Relaxed structures from a DFT study of interstitial H in amorphous InGaZnO4 of low density (5.24 g/cm³)

They can include metastable forms and reference structures, such as a clean host or a free molecule. Learned potentials proposed many of the starting structures, and made any amorphous part.

A periodic cell (Ga24HIn24O96Zn24, charge +1), relaxed in HSE06:
169
Lattice="13.1922 0 0 0 13.1922 0 0 0 13.1922" pbc="T T T"
O 3.66 1.812 0.057
O 9.892 6.758 0.372
O 6.129 8.209 0.377
Ga 8.195 0.722 0.485
O 11.536 2.56 0.528
O 12.324 11.678 0.506
O 2.712 12.606 0.537
In 11.585 0.436 0.694
Zn 12.927 3.884 0.792
O 7.32 5.264 0.934
Ga 9.942 3.307 1.046
O 0.527 0.789 1.059
O 12.939 5.883 1.152
O 8.494 2.273 1.406
O 1.476 9.798 1.526
Zn 7.212 11.154 1.462
In 1.033 11.863 1.577
O 3.278 4.598 1.729
Zn 4.421 6.228 1.678
O 5.349 12.104 1.677
O 8.284 12.713 1.875
In 4.102 0.573 1.98
In 10.984 6.454 2.106
O 2.736 7.285 2.078
Zn 5.944 8.57 2.291
Zn 1.024 2.105 2.395
O 10.335 4.49 2.39
In 1.506 5.653 2.456
Ga 7.529 5.831 2.616
O 10.942 0.326 2.7
O 4.312 9.553 2.731
O 0.433 3.869 2.818
Ga 2.59 8.972 2.794
O 7.311 9.798 2.829
O 5.498 1.987 2.924
O 5.844 6.626 2.942
O 2.793 1.833 2.98
Zn 7.391 2.392 2.984
Zn 4.056 3.337 3.039
O 9.007 6.772 3.279
O 0.159 11.925 3.442
Ga 9.236 13.114 3.431
O 3.11 12.374 3.455
O 11.963 7.578 3.578
O 7.596 4.266 3.65
In 4.85 11.274 3.725
Ga 12.298 0.14 3.94
Zn 8.388 8.653 3.954
O 0.369 1.467 4.227
O 8.638 1.438 4.334
Zn 9.888 4.821 4.275
O 6.097 12.787 4.43
O 1.298 6.228 4.45
O 1.82 9.27 4.459
O 4.163 4.373 4.624
Zn 11.487 9.085 4.571
Zn 5.036 6.06 4.688
O 9.15 11.739 4.666
In 2.281 0.543 4.773
Zn 5.446 1.311 4.93
In 13.166 3.451 4.936
O 11.762 5.019 4.917
Ga 12.74 6.534 4.913
Zn 0.802 10.851 4.948
O 9.762 9.091 5.316
Ga 7.203 4.127 5.412
O 4.246 7.661 5.356
O 7.201 8.099 5.401
O 11.383 0.114 5.471
O 5.512 10.455 5.585
In 7.285 11.575 5.619
O 3.712 1.65 5.732
In 2.254 7.649 5.678
O 12.263 10.29 5.803
Zn 10.68 11.561 5.912
O 6.721 2.499 5.982
O 8.955 4.713 6.011
Ga 5.601 8.696 5.994
Ga 3.432 3.463 6.05
O 6.331 5.556 6.113
O 1.464 12.3 6.096
Ga 8.245 1.459 6.164
O 1.627 3.774 6.151
Zn 7.982 6.617 6.309
O 0.052 7.456 6.484
O 12.341 2.831 6.808
O 7.685 13.129 6.956
Ga 9.365 9.076 7.094
In 11.406 1.127 7.246
O 9.438 2.265 7.432
O 8.016 10.368 7.433
Zn 12.477 9.168 7.496
O 4.28 3.956 7.576
O 9.078 7.359 7.661
Zn 0.652 3.449 7.833
Ga 9.277 4.11 7.791
O 2.543 7.205 7.759
O 10.475 12.492 7.825
Zn 5.903 4.928 7.931
O 5.603 8.534 7.878
Ga 1.234 12.207 7.879
Ga 0.827 6.697 8.091
O 10.689 9.686 8.246
Zn 8.554 12.242 8.372
O 13.095 0.23 8.54
O 0.365 10.655 8.538
O 7.742 4.872 8.556
Ga 6.837 9.626 8.704
O 0.224 5.178 8.826
O 2.754 12.538 8.815
In 4.158 7.695 9.148
O 13.075 7.914 9.133
O 1.777 2.78 9.246
O 10.303 4.869 9.193
In 11.707 11.546 9.191
H 9.306 2.002 9.35
In 3.68 3.826 9.516
O 4.919 5.725 9.489
In 8.698 6.54 9.548
O 3.077 9.457 9.638
O 6.068 11.025 9.555
Zn 2.7 1.049 9.72
Zn 11.89 6.287 9.812
In 4.055 11.293 9.77
O 7.951 8.729 9.864
O 4.374 1.923 9.987
Zn 9.886 9.334 10.143
In 1.064 9.265 10.173
Ga 13.003 0.952 10.304
O 9.522 2.019 10.297
O 8.596 12.318 10.266
O 12.405 2.662 10.417
O 10.401 7.346 10.598
O 11.565 13.064 10.722
In 0.783 4.009 10.82
O 11.507 10.263 10.775
In 10.741 3.731 10.943
Ga 9.78 0.293 10.989
O 2.658 4.787 11.048
O 5.361 7.982 10.959
O 1.374 0.698 11.219
Zn 6.832 12.115 11.196
In 5.719 5.688 11.446
O 7.725 6.252 11.419
O 4.647 12.509 11.369
O 12.385 5.283 11.487
In 5.232 1.627 11.79
O 1.431 7.818 11.903
In 7.229 8.952 11.939
O 0.889 10.461 11.88
O 5.218 3.756 11.964
O 9.211 9.363 12.192
O 6.931 0.653 12.368
Ga 10.405 8.034 12.376
Ga 12.272 10.386 12.424
O 9.56 4.104 12.566
Zn 13.133 6.826 12.622
Ga 4.553 8.055 12.626
O 6.606 10.838 12.706
O 9.796 0.42 12.797
O 3.579 9.573 12.792
Ga 1.89 1.125 12.935
O 1.284 3.169 12.894
In 3.317 4.04 12.904
Ga 8.573 5.609 12.926
O 4.278 6.258 12.912
O 12.034 8.582 12.983
Ga 1.77 9.245 12.998
In 4.484 11.418 13.133

A periodic cell (Ga24HIn24O96Zn24, charge +1), relaxed in r2SCAN:
169
Lattice="13.1922 0 0 0 13.1922 0 0 0 13.1922" pbc="T T T"
In 4.615 11.381 0.035
O 3.62 1.847 0.067
O 11.465 2.696 0.294
O 9.971 6.66 0.357
O 5.979 8.27 0.385
In 11.554 0.507 0.532
Ga 8.169 0.606 0.462
O 12.263 11.725 0.456
O 2.655 12.629 0.548
Zn 12.92 3.953 0.755
O 7.172 5.39 0.907
O 0.458 0.854 1.02
Ga 9.852 3.281 1.073
Zn 7.888 10.652 1.121
O 12.911 5.926 1.193
O 8.489 2.137 1.445
O 1.413 9.827 1.508
In 0.951 11.898 1.541
Zn 4.438 6.266 1.695
O 3.305 4.612 1.759
O 5.322 12.208 1.765
O 8.363 12.507 1.776
In 3.977 0.588 1.957
O 2.713 7.302 2.021
In 10.951 6.405 2.163
Zn 5.96 8.598 2.292
Zn 0.999 2.132 2.369
O 10.318 4.394 2.45
In 1.507 5.662 2.457
O 10.971 0.427 2.581
Ga 7.45 5.833 2.63
O 4.271 9.553 2.598
O 0.406 3.884 2.792
Ga 2.541 8.972 2.75
O 7.431 9.731 2.776
Zn 7.34 2.413 2.946
O 2.751 1.875 3.024
O 5.457 1.93 2.951
O 5.803 6.698 3.005
Zn 4.066 3.354 3.057
O 8.977 6.748 3.208
Ga 9.314 13.08 3.306
O 0.111 11.938 3.425
H 6.535 13.019 3.426
O 3.08 12.375 3.532
O 7.264 4.247 3.57
O 11.971 7.605 3.571
In 4.788 11.227 3.647
Ga 12.271 0.185 3.885
Zn 8.422 8.547 3.933
O 8.576 1.345 4.213
O 0.357 1.483 4.211
Zn 9.974 4.715 4.325
O 6.189 12.807 4.31
O 1.843 9.294 4.443
O 1.331 6.258 4.458
O 9.277 11.65 4.51
Zn 11.491 9.109 4.559
O 4.164 4.367 4.657
In 2.24 0.571 4.819
Zn 5.054 6.044 4.761
Zn 5.423 1.422 4.927
In 0.008 3.468 4.945
O 11.826 5.047 4.893
Ga 12.767 6.58 4.908
Zn 0.815 10.874 4.91
O 9.776 8.994 5.322
O 11.287 0.176 5.381
Ga 7.227 4.139 5.396
O 4.284 7.688 5.395
O 5.613 10.442 5.435
O 7.29 8.086 5.474
In 7.46 11.399 5.485
In 2.278 7.677 5.704
O 3.722 1.628 5.778
O 8.91 4.77 5.834
O 12.282 10.313 5.774
O 6.746 2.476 5.941
Zn 10.731 11.576 5.881
Ga 5.672 8.691 6.017
Ga 8.271 1.427 6.063
Ga 3.451 3.461 6.097
O 1.412 12.299 6.114
O 1.654 3.796 6.181
O 6.333 5.539 6.2
Zn 8.101 6.514 6.277
O 0.062 7.489 6.5
O 12.4 2.793 6.799
O 7.692 13.039 6.755
Ga 9.317 9.002 7.081
In 11.385 1.12 7.219
O 9.451 2.152 7.344
O 8.027 10.356 7.409
Zn 12.481 9.171 7.458
O 4.34 3.884 7.611
O 10.466 12.433 7.747
O 2.509 7.186 7.786
O 8.944 7.344 7.794
Zn 0.664 3.422 7.856
O 5.613 8.621 7.896
Ga 1.19 12.174 7.902
Zn 5.995 4.805 7.97
Ga 0.778 6.675 8.117
O 10.702 9.624 8.176
Zn 8.518 12.329 8.289
O 13.065 0.217 8.532
O 0.291 10.627 8.567
Ga 9.191 3.403 8.723
Ga 6.854 9.703 8.744
O 7.742 4.562 8.789
O 2.71 12.498 8.842
O 0.188 5.149 8.854
In 4.174 7.667 9.114
O 1.817 2.78 9.248
O 12.994 7.862 9.182
In 11.629 11.571 9.226
O 10.298 4.822 9.525
O 4.994 5.718 9.462
O 6.035 11.106 9.544
In 3.75 3.801 9.567
In 8.745 6.334 9.598
O 3.063 9.432 9.603
Zn 2.676 1.032 9.693
Zn 11.832 6.243 9.935
Zn 9.953 9.183 9.943
In 4.008 11.277 9.867
O 4.378 1.845 9.961
O 7.996 8.931 9.974
In 1.067 9.207 10.148
O 9.562 2.285 10.203
O 8.53 12.524 10.157
Ga 12.993 0.981 10.28
O 12.454 2.7 10.426
O 10.32 7.414 10.739
O 11.488 13.171 10.681
Ga 9.695 0.557 10.834
In 0.811 4.06 10.793
O 11.196 10.366 10.847
O 2.68 4.855 11.022
O 5.297 7.978 10.962
Zn 6.847 12.129 11.149
O 1.355 0.676 11.209
In 10.847 3.662 11.308
In 5.705 5.705 11.463
O 7.693 6.394 11.459
O 4.614 12.498 11.453
O 12.419 5.3 11.605
In 5.182 1.573 11.796
O 0.784 10.484 11.8
O 5.166 3.745 11.876
O 1.408 7.845 11.935
In 7.163 8.881 11.927
O 6.9 0.627 12.362
Ga 12.184 10.422 12.384
Ga 10.267 8.152 12.524
Ga 4.423 8.064 12.614
O 9.743 0.513 12.68
O 9.339 4.079 12.654
Zn 13.07 6.903 12.677
O 3.525 9.651 12.706
O 6.668 10.844 12.666
Ga 1.86 1.147 12.912
O 1.276 3.209 12.888
In 3.303 4.087 12.908
O 4.231 6.249 12.924
O 8.945 9.328 12.929
Ga 8.516 5.672 12.973
O 11.969 8.646 12.981
Ga 1.716 9.334 12.966

A periodic cell (Ga24HIn24O96Zn24, charge +1), relaxed in HSE06:
169
Lattice="13.1922 0 0 0 13.1922 0 0 0 13.1922" pbc="T T T"
In 4.615 11.396 0.012
O 3.62 1.835 0.07
O 11.465 2.686 0.325
O 9.957 6.672 0.353
O 5.991 8.282 0.357
O 12.259 11.735 0.435
Ga 8.176 0.618 0.457
In 11.546 0.511 0.556
O 2.638 12.636 0.562
Zn 12.921 3.945 0.768
O 7.191 5.384 0.903
O 0.449 0.854 1.02
Ga 9.858 3.29 1.078
Zn 7.897 10.655 1.118
O 12.906 5.923 1.202
O 8.494 2.145 1.439
O 1.422 9.835 1.499
In 0.93 11.894 1.517
Zn 4.415 6.269 1.683
O 3.293 4.613 1.752
O 5.294 12.192 1.755
O 8.369 12.519 1.77
In 3.972 0.574 1.969
O 2.691 7.297 2.027
In 10.931 6.405 2.152
Zn 5.957 8.594 2.269
Zn 1.007 2.121 2.379
O 10.322 4.403 2.455
In 1.5 5.659 2.462
O 10.976 0.399 2.596
Ga 7.449 5.83 2.622
O 4.271 9.534 2.63
Ga 2.537 8.97 2.746
O 0.419 3.879 2.805
O 7.436 9.712 2.752
Zn 7.336 2.417 2.937
O 2.756 1.86 3.024
O 5.455 1.918 2.951
O 5.798 6.689 2.986
Zn 4.059 3.348 3.054
O 8.969 6.753 3.188
Ga 9.309 13.074 3.311
O 0.139 11.943 3.413
H 6.534 13.014 3.429
O 7.26 4.249 3.565
O 11.946 7.56 3.589
In 4.796 11.216 3.641
O 3.122 12.386 3.563
Ga 12.287 0.171 3.888
Zn 8.407 8.539 3.936
O 8.582 1.342 4.216
O 0.368 1.47 4.22
Zn 10.013 4.702 4.342
O 6.187 12.798 4.306
O 1.847 9.283 4.442
O 1.336 6.266 4.455
O 9.253 11.662 4.528
Zn 11.473 9.079 4.561
O 4.159 4.364 4.656
In 2.251 0.559 4.826
Zn 5.063 6.041 4.756
Zn 5.42 1.416 4.927
O 11.854 5.014 4.928
Ga 12.775 6.555 4.915
Zn 0.818 10.869 4.909
In 0.028 3.445 4.955
O 9.762 8.999 5.328
O 11.312 0.15 5.386
Ga 7.234 4.138 5.385
O 4.287 7.676 5.416
O 5.629 10.437 5.42
O 7.286 8.075 5.486
In 7.447 11.421 5.508
In 2.285 7.674 5.694
O 3.714 1.631 5.774
O 8.909 4.772 5.82
O 12.281 10.295 5.754
O 6.754 2.477 5.927
Zn 10.73 11.559 5.879
Ga 5.673 8.692 6.016
Ga 8.272 1.43 6.063
Ga 3.45 3.462 6.093
O 1.422 12.294 6.117
O 1.656 3.798 6.184
O 6.335 5.52 6.201
Zn 8.093 6.504 6.296
O 0.061 7.477 6.497
O 12.417 2.76 6.797
O 7.684 13.053 6.765
Ga 9.299 8.995 7.082
In 11.391 1.105 7.207
O 9.462 2.144 7.342
O 8.022 10.359 7.407
Zn 12.478 9.177 7.455
O 4.331 3.875 7.614
O 2.509 7.208 7.779
O 8.912 7.349 7.819
O 10.477 12.428 7.751
Zn 0.656 3.439 7.859
O 5.605 8.64 7.896
Ga 1.192 12.183 7.904
Zn 5.988 4.795 7.975
Ga 0.785 6.69 8.111
O 10.692 9.614 8.163
Zn 8.529 12.341 8.29
O 13.07 0.221 8.533
O 0.289 10.64 8.57
Ga 9.191 3.388 8.724
Ga 6.846 9.719 8.741
O 7.75 4.548 8.78
O 2.713 12.508 8.84
O 0.207 5.166 8.858
In 4.18 7.679 9.104
O 13.013 7.875 9.18
In 11.637 11.575 9.225
O 1.803 2.781 9.256
In 3.716 3.806 9.547
O 10.301 4.813 9.519
O 4.972 5.718 9.465
O 6.02 11.128 9.516
In 8.753 6.305 9.597
O 3.066 9.439 9.615
Zn 2.687 1.036 9.716
In 4.009 11.286 9.846
Zn 11.843 6.245 9.933
Zn 9.947 9.184 9.934
O 4.371 1.884 10.002
O 7.984 8.981 9.985
In 1.077 9.212 10.147
O 9.568 2.292 10.211
O 8.513 12.563 10.154
Ga 12.994 0.984 10.278
O 12.459 2.7 10.459
O 10.309 7.413 10.73
O 11.483 13.178 10.653
Ga 9.701 0.563 10.838
In 0.812 4.054 10.81
O 11.189 10.379 10.836
O 5.299 7.986 10.944
O 2.685 4.819 11.037
Zn 6.829 12.154 11.136
O 1.349 0.685 11.215
In 10.851 3.671 11.298
O 7.684 6.352 11.432
O 4.602 12.495 11.438
In 5.688 5.705 11.456
O 12.428 5.301 11.596
In 5.194 1.615 11.819
O 0.776 10.477 11.793
O 5.188 3.761 11.948
O 1.4 7.859 11.935
In 7.16 8.917 11.918
O 6.889 0.645 12.375
Ga 12.177 10.422 12.371
Ga 10.258 8.153 12.515
Ga 4.437 8.076 12.593
O 9.753 0.513 12.682
O 9.377 4.096 12.659
Zn 13.072 6.908 12.69
O 3.532 9.655 12.72
O 6.663 10.862 12.654
Ga 1.858 1.142 12.919
O 1.282 3.209 12.901
In 3.306 4.072 12.918
O 4.231 6.271 12.909
O 8.944 9.333 12.908
Ga 8.514 5.671 12.956
O 11.954 8.653 12.967
Ga 1.724 9.342 12.958

A periodic cell (Ga24HIn24O96Zn24, charge +1), relaxed in r2SCAN:
169
Lattice="13.1922 0 0 0 13.1922 0 0 0 13.1922" pbc="T T T"
O 3.668 1.842 0.063
O 11.482 2.689 0.299
Ga 8.192 0.706 0.445
O 9.886 6.749 0.387
O 6.116 8.208 0.392
O 12.271 11.709 0.481
O 2.696 12.637 0.539
In 11.562 0.493 0.57
Zn 12.926 3.946 0.743
O 7.22 5.272 0.949
O 0.485 0.835 0.998
Ga 9.867 3.313 1.023
O 12.872 5.928 1.188
O 8.469 2.236 1.419
Zn 7.214 11.15 1.415
O 1.429 9.819 1.53
In 0.982 11.885 1.52
O 5.379 12.114 1.631
Zn 4.384 6.254 1.708
O 3.276 4.61 1.792
O 8.354 12.665 1.803
In 4.109 0.572 1.975
O 2.69 7.313 2.043
In 10.903 6.463 2.176
Zn 1.039 2.125 2.336
Zn 5.913 8.568 2.282
O 10.276 4.45 2.394
In 1.452 5.692 2.442
O 10.962 0.423 2.609
Ga 7.471 5.823 2.636
O 4.274 9.529 2.715
O 0.419 3.873 2.754
Ga 2.539 8.993 2.798
O 5.505 1.984 2.944
O 7.184 9.883 2.9
O 2.792 1.858 2.979
Zn 7.395 2.359 3.002
Zn 4.072 3.335 3.026
O 5.788 6.634 2.97
O 8.915 6.86 3.177
O 0.192 11.991 3.43
Ga 9.275 13.125 3.367
O 3.214 12.38 3.468
O 11.918 7.601 3.617
O 7.533 4.268 3.724
In 4.952 11.227 3.667
Ga 12.287 0.198 3.882
Zn 8.268 8.634 3.949
O 0.385 1.496 4.177
Zn 9.796 4.569 4.216
O 8.699 1.47 4.271
O 6.251 12.745 4.295
O 1.278 6.217 4.462
O 1.747 9.271 4.452
Zn 11.34 9.058 4.628
O 9.253 11.698 4.558
In 2.245 0.497 4.739
O 4.552 4.256 4.706
Zn 5.173 6.278 4.802
Zn 5.431 1.114 4.932
In 0.03 3.472 4.904
O 11.769 4.983 4.856
Ga 12.702 6.525 4.92
Zn 0.712 10.836 4.925
Ga 6.414 3.991 5.169
O 7.03 7.92 5.299
O 11.367 0.175 5.415
O 4.184 7.737 5.433
O 9.614 8.987 5.358
In 7.393 11.532 5.547
O 5.558 10.489 5.592
O 3.725 1.567 5.716
In 2.183 7.672 5.712
O 12.192 10.274 5.798
O 6.635 2.386 5.927
Zn 10.701 11.615 5.899
O 9.196 4.933 5.954
Ga 8.265 1.529 6.091
Ga 3.508 3.362 6.099
O 1.739 3.796 6.098
Ga 5.59 8.749 6.055
O 1.402 12.273 6.069
O 6.386 5.489 6.211
Zn 8.052 6.524 6.19
H 10.013 5.002 6.465
O 0.012 7.443 6.507
O 12.452 2.818 6.78
O 7.744 13.14 6.836
In 11.401 1.165 7.226
Ga 9.314 9.03 7.162
O 9.477 2.255 7.334
O 8 10.375 7.416
Zn 12.44 9.154 7.513
O 4.394 3.869 7.583
O 8.914 7.322 7.714
Zn 0.729 3.445 7.804
O 2.509 7.179 7.786
O 10.477 12.48 7.768
O 5.584 8.593 7.917
Ga 1.203 12.191 7.859
Zn 6.04 4.813 7.999
Ga 0.789 6.688 8.134
O 10.666 9.645 8.261
Zn 8.538 12.328 8.323
O 13.087 0.231 8.523
O 0.326 10.642 8.523
Ga 6.838 9.676 8.733
Ga 9.16 3.4 8.781
O 0.199 5.145 8.842
O 2.734 12.536 8.775
O 7.73 4.574 8.874
O 1.859 2.804 9.207
In 4.138 7.683 9.15
O 13.028 7.893 9.168
In 11.661 11.57 9.195
O 4.974 5.724 9.447
In 3.773 3.822 9.548
O 10.3 4.798 9.482
In 8.756 6.398 9.575
O 3.048 9.459 9.632
O 6.063 11.093 9.557
Zn 2.709 1.047 9.672
In 4.032 11.299 9.765
O 4.408 1.872 9.933
Zn 11.86 6.201 9.888
O 7.96 8.806 9.888
O 9.569 2.252 10.217
In 1.025 9.273 10.178
Zn 9.886 9.315 10.16
O 8.584 12.452 10.201
Ga 13.017 0.952 10.285
O 12.483 2.676 10.411
O 10.413 7.351 10.62
O 11.516 13.138 10.693
Ga 9.73 0.526 10.848
In 0.841 4.033 10.784
O 11.515 10.258 10.762
O 2.701 4.843 11.031
O 5.32 7.969 10.97
O 1.4 0.693 11.193
Zn 6.869 12.111 11.17
In 10.879 3.656 11.269
In 5.725 5.709 11.431
O 4.592 12.535 11.366
O 7.708 6.392 11.462
O 12.451 5.271 11.59
In 5.209 1.591 11.768
O 5.193 3.755 11.873
O 1.429 7.815 11.913
In 7.246 8.914 11.934
O 0.879 10.484 11.898
O 9.227 9.38 12.241
O 6.914 0.624 12.349
Ga 10.407 8.032 12.4
Ga 12.248 10.395 12.422
O 9.399 4.131 12.611
Ga 4.529 8.048 12.645
O 9.771 0.552 12.69
Zn 13.127 6.858 12.662
O 6.612 10.83 12.673
O 3.561 9.572 12.805
Ga 1.901 1.151 12.909
O 1.307 3.2 12.893
In 3.333 4.081 12.917
O 4.271 6.238 12.944
Ga 8.5 5.674 12.974
O 12.039 8.598 13.002
Ga 1.75 9.247 13.009
In 4.478 11.418 13.109

A periodic cell (Ga24HIn24O96Zn24, charge +1), relaxed in HSE06:
169
Lattice="13.1922 0 0 0 13.1922 0 0 0 13.1922" pbc="T T T"
O 3.666 1.829 0.069
O 11.489 2.674 0.338
Ga 8.201 0.716 0.439
O 9.899 6.722 0.368
O 6.098 8.226 0.361
O 12.275 11.714 0.462
In 11.559 0.492 0.589
O 2.684 12.632 0.553
Zn 12.934 3.935 0.76
O 7.244 5.263 0.937
O 0.482 0.832 1
Ga 9.88 3.317 1.027
O 12.884 5.923 1.196
O 8.481 2.242 1.413
Zn 7.21 11.163 1.418
O 1.437 9.826 1.515
In 0.965 11.882 1.506
O 5.356 12.104 1.629
Zn 4.368 6.256 1.694
O 3.272 4.607 1.784
O 8.355 12.677 1.798
In 4.106 0.561 1.989
O 2.677 7.307 2.055
In 10.896 6.46 2.159
Zn 1.05 2.112 2.349
Zn 5.904 8.575 2.255
O 10.286 4.458 2.396
In 1.455 5.683 2.449
O 10.97 0.389 2.619
Ga 7.476 5.812 2.62
O 4.269 9.524 2.736
O 0.437 3.866 2.769
Ga 2.534 8.991 2.791
O 5.507 1.975 2.938
O 5.794 6.63 2.939
O 7.189 9.865 2.878
O 2.8 1.844 2.983
Zn 7.402 2.36 2.994
Zn 4.073 3.329 3.024
O 8.913 6.857 3.15
O 0.207 11.984 3.419
Ga 9.276 13.109 3.368
O 3.243 12.392 3.497
O 11.887 7.564 3.63
O 7.528 4.27 3.722
In 4.954 11.221 3.67
Ga 12.302 0.181 3.885
Zn 8.246 8.611 3.949
O 0.396 1.479 4.186
Zn 9.822 4.581 4.223
O 8.703 1.454 4.267
O 6.243 12.732 4.3
O 1.28 6.224 4.455
O 1.753 9.258 4.45
Zn 11.302 9.029 4.633
O 9.242 11.693 4.571
O 4.552 4.253 4.704
In 2.253 0.485 4.752
Zn 5.25 6.331 4.799
Zn 5.428 1.113 4.926
In 0.048 3.45 4.914
O 11.798 4.954 4.883
Ga 12.709 6.506 4.92
Zn 0.711 10.825 4.923
Ga 6.398 3.986 5.153
O 6.986 7.881 5.285
O 11.385 0.157 5.416
O 9.584 8.942 5.38
O 4.186 7.728 5.466
O 5.578 10.486 5.582
In 7.386 11.554 5.559
O 3.717 1.566 5.713
In 2.191 7.662 5.7
O 12.181 10.252 5.778
O 6.643 2.386 5.906
Zn 10.704 11.607 5.902
O 9.237 4.981 5.956
Ga 8.268 1.531 6.083
Ga 3.511 3.363 6.09
O 1.744 3.799 6.097
Ga 5.583 8.759 6.065
O 1.406 12.263 6.074
O 6.395 5.462 6.217
Zn 8.043 6.523 6.219
H 10.061 5.058 6.446
O 0.015 7.433 6.503
O 12.472 2.783 6.777
O 7.745 13.151 6.837
In 11.409 1.149 7.213
Ga 9.297 9.029 7.182
O 9.49 2.246 7.322
O 7.996 10.383 7.417
Zn 12.437 9.161 7.513
O 4.391 3.844 7.585
Zn 0.727 3.457 7.806
O 2.506 7.199 7.784
O 8.84 7.346 7.765
O 10.491 12.476 7.772
O 5.584 8.619 7.923
Ga 1.202 12.197 7.863
Zn 6.039 4.787 8.003
Ga 0.791 6.699 8.125
O 10.661 9.636 8.256
Zn 8.546 12.345 8.324
O 13.091 0.235 8.524
O 0.32 10.652 8.535
Ga 6.827 9.713 8.738
Ga 9.172 3.384 8.77
O 0.217 5.158 8.842
O 2.732 12.544 8.775
O 7.745 4.549 8.859
In 4.149 7.685 9.131
O 1.849 2.804 9.214
O 13.044 7.904 9.167
In 11.665 11.575 9.202
O 4.959 5.713 9.444
In 3.744 3.825 9.526
O 10.31 4.79 9.471
O 6.042 11.142 9.519
In 8.765 6.352 9.581
O 3.062 9.466 9.627
Zn 2.723 1.049 9.694
In 4.026 11.312 9.755
Zn 11.87 6.212 9.891
O 7.933 8.889 9.928
O 4.404 1.908 9.977
O 9.586 2.258 10.214
In 1.057 9.263 10.166
Zn 9.86 9.317 10.165
O 8.565 12.498 10.2
Ga 13.021 0.958 10.283
O 12.494 2.679 10.444
O 10.394 7.35 10.613
O 11.515 13.153 10.669
In 0.846 4.031 10.796
O 11.439 10.305 10.777
Ga 9.737 0.534 10.852
O 5.305 7.958 10.948
O 2.709 4.809 11.04
O 1.397 0.701 11.2
Zn 6.842 12.145 11.156
In 10.886 3.665 11.253
In 5.702 5.712 11.426
O 7.698 6.34 11.433
O 4.577 12.533 11.361
O 12.461 5.276 11.578
In 5.22 1.635 11.796
O 5.213 3.773 11.948
O 1.434 7.827 11.913
In 7.236 8.957 11.947
O 0.852 10.469 11.867
O 9.209 9.354 12.29
O 6.905 0.65 12.361
Ga 10.396 8.023 12.396
Ga 12.229 10.392 12.409
O 9.434 4.128 12.609
Ga 4.515 8.059 12.614
O 9.783 0.552 12.693
Zn 13.136 6.861 12.671
O 6.599 10.857 12.664
O 3.558 9.588 12.795
Ga 1.901 1.144 12.915
O 1.316 3.2 12.902
In 3.335 4.068 12.925
Ga 8.505 5.657 12.949
O 4.26 6.258 12.93
O 12.028 8.597 12.978
Ga 1.749 9.267 12.992
In 4.471 11.433 13.1
